Relaxed structures from a DFT study of interstitial H near the interface of amorphous HfO2 on amorphous InGaZn4O7

They can include metastable forms and reference structures, such as a clean host or a free molecule. Learned potentials proposed many of the starting structures, and made any amorphous part.

A periodic cell (Ga22HHf80In22O314Zn88, charge -1), relaxed in HSE06:
527
Lattice="11 11 0 -11 11 0 0 0 26.5684" pbc="T T T"
O -6.597 8.639 0.097
O 4.372 8.608 0.156
O -0.048 7.12 0.545
O 2.943 6.476 0.642
O -0.046 18.122 0.553
O 2.955 17.501 0.65
In 1.468 2.526 0.821
O 6.758 8.95 0.93
O -4.206 8.977 0.88
O -1.276 9.501 0.876
In 1.47 13.521 0.85
O -1.291 20.502 0.878
Zn 0.174 10.79 1.04
Zn 0.146 21.802 1.035
Zn -3.659 7.102 1.086
Zn -3.653 18.092 1.108
O -4.829 5.545 1.316
O -4.836 16.542 1.319
Zn -8.139 8.396 1.381
Zn 2.844 8.363 1.449
O -9.133 9.991 1.445
Zn -5.086 12.796 1.405
Zn 5.904 12.777 1.415
O 1.272 4.478 1.45
O -5.833 10.985 1.486
O 5.146 10.968 1.537
O 1.321 15.489 1.463
O 1.844 9.955 1.55
In -3.001 10.516 1.551
In 7.968 10.491 1.579
Zn 4.415 17.017 1.943
O -0.138 1.59 2.009
Zn 4.416 6.038 1.967
O -0.13 12.592 2.015
Zn -7.673 11.083 2.138
Zn -0.831 7.92 2.177
Zn 3.308 11.065 2.185
Zn -0.831 18.922 2.186
O -3.171 12.432 2.274
O 7.815 12.417 2.296
Zn -5.448 9.182 2.45
O -8.377 12.88 2.447
Zn 5.523 9.13 2.509
O 2.618 12.874 2.481
O -5.586 14.207 2.6
O 5.374 14.228 2.564
O -2.124 4.105 2.695
Zn -4.103 4.357 2.704
O -2.106 15.122 2.689
Zn -4.089 15.368 2.706
Ga -1.703 2.347 2.767
O -2.574 7.234 2.771
O -6.743 7.835 2.815
Ga -1.694 13.363 2.759
O -2.564 18.237 2.788
O 4.213 7.801 2.893
Zn 1.47 5.168 3.196
Zn 1.485 16.18 3.219
O 3.452 5.407 3.597
O 7.04 9.94 3.582
O -3.95 9.961 3.557
O 3.466 16.457 3.625
Zn 0.987 1.843 3.7
O 0.105 6.494 3.662
Zn 0.985 12.85 3.727
In -7.264 14.209 3.723
In 3.736 14.214 3.741
O 0.118 17.494 3.674
O -0.756 9.159 3.925
O -0.719 20.159 3.924
O -7.019 10.574 3.989
O 3.961 10.59 4.042
In -1.971 5.693 4.117
In -1.963 16.698 4.132
O 1.722 3.522 4.419
Zn -2.802 8.651 4.391
Zn 8.213 8.667 4.44
Zn -5.226 11.221 4.397
Zn 5.766 11.192 4.417
O 1.734 14.539 4.441
O -1.04 1.864 4.499
O -1.042 12.876 4.495
Ga 3.699 18.127 4.506
O -3.929 4.876 4.626
Ga 3.596 7.027 4.617
O 2.171 8.346 4.594
O -3.917 15.871 4.628
O 2.212 19.339 4.614
Zn -0.872 10.936 4.723
Zn 10.144 10.929 4.73
Ga 0.388 7.939 4.779
Ga 0.417 18.934 4.787
O -6 13.072 5.043
O 5.015 13.076 5.043
O -9.716 11.307 5.087
O 1.254 11.298 5.106
Ga -8.254 10.041 5.174
Ga 2.714 10.021 5.187
Zn -4.645 14.36 5.502
Zn 6.363 14.361 5.509
O -2.732 7.187 5.658
O -5.941 7.408 5.688
O 5.028 7.375 5.719
O -2.735 18.182 5.675
Zn 1.031 4.675 5.894
O -0.975 4.949 5.851
Zn 1.012 15.655 5.938
O -0.984 15.94 5.867
Zn -1.444 3.047 6.094
Zn -4.488 6.141 6.095
O -2.102 10.437 6.126
O 8.886 10.406 6.104
Zn -1.451 14.044 6.102
Zn -4.489 17.14 6.085
O 2.369 6.078 6.219
O 5.984 10.826 6.406
O -4.989 10.863 6.384
O 2.281 17.032 6.406
Ga 1.187 1.349 6.644
O 0.074 7.929 6.584
O 0.049 18.926 6.575
Ga 1.177 12.322 6.672
O -3.242 13.421 6.75
O 7.758 13.407 6.734
Zn 5.297 8.941 6.846
Zn -5.65 8.996 6.778
Zn -6.335 12.317 6.784
Zn 4.662 12.304 6.775
O 0.452 2.989 6.912
O 3.255 9.481 6.904
O -7.659 9.567 6.879
Ga 7.665 11.492 6.937
O 0.442 13.961 6.94
O -5.648 15.498 6.895
O 5.342 15.512 6.905
Ga -3.322 11.515 6.96
In -1.554 6.563 7.311
In -1.555 17.555 7.33
Zn -0.837 9.56 7.362
O 2.848 12.103 7.408
O -8.157 12.156 7.414
Zn -0.834 20.56 7.37
Zn 3.704 5.316 7.458
Zn 3.679 16.272 7.512
Zn 2 7.668 7.551
Zn 1.907 18.566 7.628
O 0.118 0.282 7.698
O 0.12 11.264 7.743
O -3.386 5.534 7.99
O -3.385 16.533 7.998
O -4.676 8.344 8.379
O 6.269 8.333 8.442
In -4.437 14.677 8.449
In 6.555 14.664 8.44
Ga 2.657 10.443 8.503
Ga -8.331 10.454 8.469
O -5.771 13.033 8.525
O 5.23 13.01 8.518
Zn 0.628 3.886 8.714
O -0.325 5.582 8.707
O -1.642 8.389 8.745
O 7.699 11.244 8.742
Zn 0.64 14.88 8.735
O -0.325 16.568 8.737
O -1.619 19.377 8.748
O 3.492 6.879 8.765
O -3.321 11.254 8.767
O 1.467 20.07 8.824
O 2.589 4.152 8.899
O 1.459 9.073 8.888
O 2.604 15.127 8.939
O 3.492 17.887 8.898
Zn 3.324 13.344 9.241
Zn -7.701 13.36 9.222
Ga 0.255 0.912 9.434
Zn -6.377 8.352 9.5
Ga 0.246 11.914 9.47
In -4.264 6.456 9.629
O 4.179 10.234 9.636
O -6.804 10.253 9.609
Zn -5.253 11.533 9.611
Zn 5.74 11.491 9.596
In -4.263 17.489 9.62
Zn 4.559 8.3 9.699
O -0.312 2.578 9.798
In -3.328 9.338 9.834
In 7.711 9.335 9.832
O -8.951 11.754 9.826
O 2.05 11.787 9.837
O -0.313 13.584 9.831
O -5.647 15.928 10.049
O 5.352 15.892 10.046
In -0.123 8.936 10.267
In -0.054 19.925 10.292
In 3.298 5.545 10.408
Ga -0.731 5.935 10.435
O -0.903 10.874 10.399
O 10.136 10.853 10.365
Zn 8.252 12.357 10.393
O -3.656 14.121 10.423
O 7.366 14.132 10.389
Zn -2.759 12.35 10.464
In 3.308 16.505 10.476
Ga -0.723 16.918 10.473
O -2.567 6.123 10.881
O -4.948 7.973 10.879
O -2.566 17.106 10.876
O 6.234 8.028 10.952
O 0.476 7.151 11.081
O -4.109 10.981 11.111
O 6.914 10.988 11.079
O -6.987 13.13 11.068
O 4.071 13.1 11.084
O 0.552 18.109 11.05
Zn 5.584 14.349 11.391
Zn -5.466 14.361 11.375
O -2.081 8.854 11.502
In -7.646 10.991 11.546
O -2.014 19.86 11.493
Zn -2.54 4.264 11.607
O 3.734 7.326 11.57
In 3.326 11.019 11.562
O -0.535 4.565 11.655
Zn -2.59 15.272 11.652
O -0.58 15.554 11.722
Zn -0.238 2.632 11.77
Zn -0.256 13.623 11.791
O -9.381 9.806 11.919
O 1.574 9.92 11.982
O 2.41 4.73 12.116
Zn 2.029 8.062 12.104
O 2.307 15.61 12.093
O 3.721 17.896 12.114
Zn 9.458 10.631 12.226
O 9.064 12.596 12.226
Zn 2.064 18.96 12.182
Zn -1.565 10.601 12.268
O -1.926 12.581 12.312
Zn 2.683 2.691 12.437
Zn 2.733 13.688 12.426
Zn -2.755 18.398 12.524
Zn -2.641 7.358 12.596
Ga -5.82 7.937 12.617
Ga 5.159 8.005 12.594
O -6.255 9.728 12.588
O 4.724 9.802 12.608
Zn 6.389 10.794 12.927
O 0.981 1.868 12.999
Zn 0.614 5.501 13.014
Zn -4.606 10.777 12.982
O 1.005 12.872 13.008
Zn 0.586 16.431 13.061
O -5.849 14.989 13.196
O 5.175 15.037 13.191
O -4.423 7.02 13.442
O 6.486 6.994 13.437
O -2.782 4.081 13.52
O -7.246 11.912 13.458
O 3.667 11.953 13.518
O -2.816 15.085 13.574
Zn 3.523 16.143 13.62
O 1.468 7.197 13.716
Zn -9.937 10.885 13.668
Zn 1.037 10.877 13.748
O 6.496 12.626 13.73
Zn 3.471 4.955 13.772
O -4.461 12.604 13.82
Ga 8.231 13.255 13.791
O 1.382 18.106 13.777
O -0.783 9.938 13.89
Ga -2.732 13.253 13.888
O -1.493 17.677 13.874
O -0.792 20.947 13.862
Zn -4.433 5.078 13.991
O -1.446 6.617 13.969
Zn -4.51 16.054 14.019
O -3.763 9.572 14.31
O 7.155 9.568 14.263
Zn -0.26 19.108 14.308
O 2.916 3.148 14.402
Zn -0.244 8.073 14.388
O 2.967 14.238 14.415
O 0.025 4.368 14.516
Zn -6.908 10.246 14.602
Zn 4.042 10.265 14.614
O -0.056 15.298 14.646
O -6.453 8.193 14.725
O 4.49 8.198 14.667
Hf -6.222 13.224 14.696
Hf 4.801 13.253 14.685
O -8.785 9.681 14.838
O 2.14 9.729 14.977
O 9.243 12.404 15.037
Hf 1.146 13.724 14.995
Hf 1.032 2.708 15.145
O -1.665 12.526 15.195
Hf 8.737 10.318 15.33
Hf -1.708 16.287 15.344
Hf -1.626 5.15 15.438
Hf 2.542 7.705 15.434
Hf -2.185 10.249 15.437
O 3.115 16.769 15.443
Hf 2.581 18.723 15.407
O 3.13 5.772 15.47
Hf -4.42 7.842 15.532
Hf 6.5 7.838 15.517
O -9.975 11.777 15.497
O -3.651 5.898 15.638
O -3.721 16.899 15.63
O 0.995 11.906 15.656
O -6.2 11.683 16.029
O 4.787 11.714 16.04
O -5.847 14.796 16.033
O 5.128 14.784 16.049
O -2.905 3.684 16.131
O -2.544 19.342 16.115
O 0.63 7.595 16.17
O -2.481 8.303 16.178
O -2.764 14.774 16.237
O 0.636 18.997 16.154
O -0.59 9.824 16.556
O -3.393 11.423 16.571
O 7.558 11.478 16.555
O -0.78 21.041 16.622
O -0.338 2.944 16.755
O 2.135 3.236 16.815
Hf -9.701 10.261 16.817
O 1.834 14.372 16.817
O -5.606 6.566 16.98
O 5.378 6.573 17.014
O -5.086 9.099 17.007
O 5.86 9.115 16.979
Hf 1.374 10.352 16.951
Hf 8.847 13.043 17.124
Hf 3.403 15.669 17.128
O -1.158 17.052 17.129
Hf 3.488 4.676 17.16
O -8.094 8.772 17.173
O 2.883 8.784 17.216
Hf -2.228 13.07 17.208
Hf -4.392 4.769 17.327
O -1.235 5.823 17.344
Hf -4.355 15.707 17.382
Hf -0.93 19.073 17.457
Hf -0.772 7.917 17.576
Hf -5.115 11.076 17.662
Hf 5.874 11.077 17.661
O -9.093 11.689 18.033
Hf -6.506 7.952 18.147
O 2.031 11.789 18.123
O -0.755 14.517 18.093
Hf 4.484 7.936 18.193
O -0.794 12.001 18.227
O -3.73 13.848 18.314
O 3.009 17.251 18.336
O -0.851 1.069 18.37
Hf 0.923 2.333 18.37
O 3.042 6.277 18.362
O -3.249 3.253 18.53
Hf 0.93 13.359 18.517
O -6.052 15.265 18.535
O 4.932 15.256 18.471
O 0.308 20.407 18.636
O 0.353 9.485 18.673
O -3.297 16.828 18.734
O -3.501 5.972 18.806
O -2.197 8.687 18.91
O -6.264 9.902 18.931
O -2.271 19.722 18.919
O 4.755 9.903 18.958
O -3.488 11.284 19.019
O 7.521 11.429 19.023
H -0.784 3.308 19.128
O 2.311 3.863 19.2
O -5.896 12.499 19.207
O 5.16 12.539 19.192
O 2.334 14.837 19.211
Hf -1.434 16.134 19.198
O 0.47 7.069 19.329
O 0.302 17.87 19.345
Hf -1.877 4.914 19.394
Hf -1.603 10.616 19.558
Hf 9.364 10.659 19.588
O -5.422 7.497 19.834
O 5.657 7.465 19.843
Hf 1.848 5.732 20.071
Hf -6.833 14.235 20.098
Hf 4.203 14.252 20.067
Hf 1.852 16.701 20.105
Hf -3.374 7.733 20.231
Hf 7.673 7.738 20.32
Hf -3.79 12.994 20.297
O 0.809 1.969 20.449
Hf 1.096 8.799 20.402
O -2.361 14.674 20.388
Hf 1.058 19.785 20.357
O -8.582 10.3 20.547
Hf -6.616 10.969 20.543
Hf 4.365 10.993 20.539
O 0.634 13.032 20.514
Hf 7.227 13.003 20.474
O 2.417 10.354 20.563
O -0.108 4.814 20.705
O 2.787 7.599 20.683
O -0.055 15.693 20.743
O 2.72 18.578 20.669
O -1.994 12.161 20.801
O -2.496 3.763 20.928
O -2.05 6.441 20.878
O 9.064 12.246 20.862
O -2.011 17.437 20.939
O -0.119 10.367 21.064
O -5.113 14.401 21.111
O 5.878 14.474 21.089
O -0.121 21.348 21.064
O 3.572 5.003 21.193
O -7.602 12.646 21.223
O 3.352 12.694 21.156
O 3.576 16.017 21.184
O -2.641 9.54 21.282
O 8.357 9.561 21.293
O -4.812 11.513 21.413
O 6.161 11.48 21.41
Hf -0.733 2.782 21.457
Hf -0.996 13.764 21.566
Hf -6.315 7.398 21.675
Hf 4.697 7.407 21.68
Hf -9.365 11.696 21.833
Hf 1.591 11.75 21.823
O -6.271 9.458 21.896
O 4.692 9.466 21.9
O -4.281 7.979 22.13
O -0.059 7.982 22.069
O -0.039 19.002 22.07
O 6.714 8.026 22.183
O 1.4 5.945 22.31
O 1.406 16.943 22.332
Hf -0.804 5.903 22.433
Hf -0.77 16.909 22.473
O 5.782 5.9 22.635
O -5.295 5.906 22.674
Hf -4.368 10.033 22.685
O -3.126 13.545 22.66
Hf -1.098 9.859 22.845
Hf 6.543 10.061 22.779
O 7.475 13.3 22.76
Hf -1.143 20.851 22.846
O -0.119 1.225 22.87
O 1.719 3.271 22.907
O -0.136 12.188 22.943
Hf 6.596 15.088 22.947
O -9.329 9.742 23.018
O 1.605 9.718 22.981
O 1.785 14.27 22.991
Hf -4.458 15.069 22.956
Hf 2.944 4.694 23.129
Hf 3.003 15.702 23.141
O -0.696 3.938 23.163
O -0.671 14.955 23.2
O -2.725 5.516 23.393
O 3.574 7.263 23.363
O -2.709 16.482 23.446
O 3.56 18.3 23.372
Hf 1.537 7.701 23.454
Hf 1.541 18.731 23.453
O 8.271 10.843 23.617
O -2.697 10.894 23.55
O -6.385 14.506 23.622
O 4.656 14.501 23.648
O -2.166 8.28 23.782
O -8.652 12.02 23.797
O 2.399 11.982 23.754
O -2.146 19.239 23.775
Hf -3.894 7.089 24.084
Hf -3.89 18.071 24.094
O 5.692 11.51 24.249
O -5.26 11.625 24.229
Hf 0.539 2.476 24.454
O -0.036 6.729 24.481
O 6.018 8.85 24.533
O -4.92 8.91 24.475
Hf 0.554 13.49 24.486
O -0.022 17.727 24.485
Hf -3.232 12.515 24.632
O -0.214 9.674 24.741
Hf 7.716 12.51 24.668
O -0.215 20.674 24.725
O 2.451 5.696 24.85
Hf -6.935 12.901 24.839
Hf 4.065 12.891 24.842
Zn -1.832 4.138 24.886
Zn -1.857 15.142 24.88
O 2.489 16.663 24.874
O -1.463 2.081 25.036
Hf -9.151 10.442 25.008
Hf 1.841 10.442 24.97
O -3.831 14.571 24.951
O 7.248 14.638 24.969
O -1.451 13.123 25.099
O -5.392 6.15 25.271
O 5.596 6.113 25.253
O 2.168 8.432 25.257
O 2.138 19.414 25.286
Hf -7.089 7.17 25.461
Hf 3.913 7.168 25.467
O 2.393 2.933 25.566
Hf -1.148 8.1 25.636
O 2.42 13.884 25.61
Hf -1.14 19.099 25.641
O -0.015 4.106 25.72
O -7.324 11.038 25.735
O 0.006 15.112 25.743
O 3.642 11.038 25.779
O -2.802 6.995 25.895
O -2.803 18.009 25.91
O 0.814 0.898 26.038
Hf -5.425 10.202 26.029
O 0.821 11.884 26.035
Hf 5.528 10.173 26.085
Zn 5.941 15.414 26.242
O -3.703 11.399 26.298
O 7.244 11.373 26.338
O 5.188 13.584 26.327
Zn -5.1 15.403 26.252
Hf 1.086 5.648 26.386
O -5.909 13.615 26.376
Hf 1.102 16.655 26.396
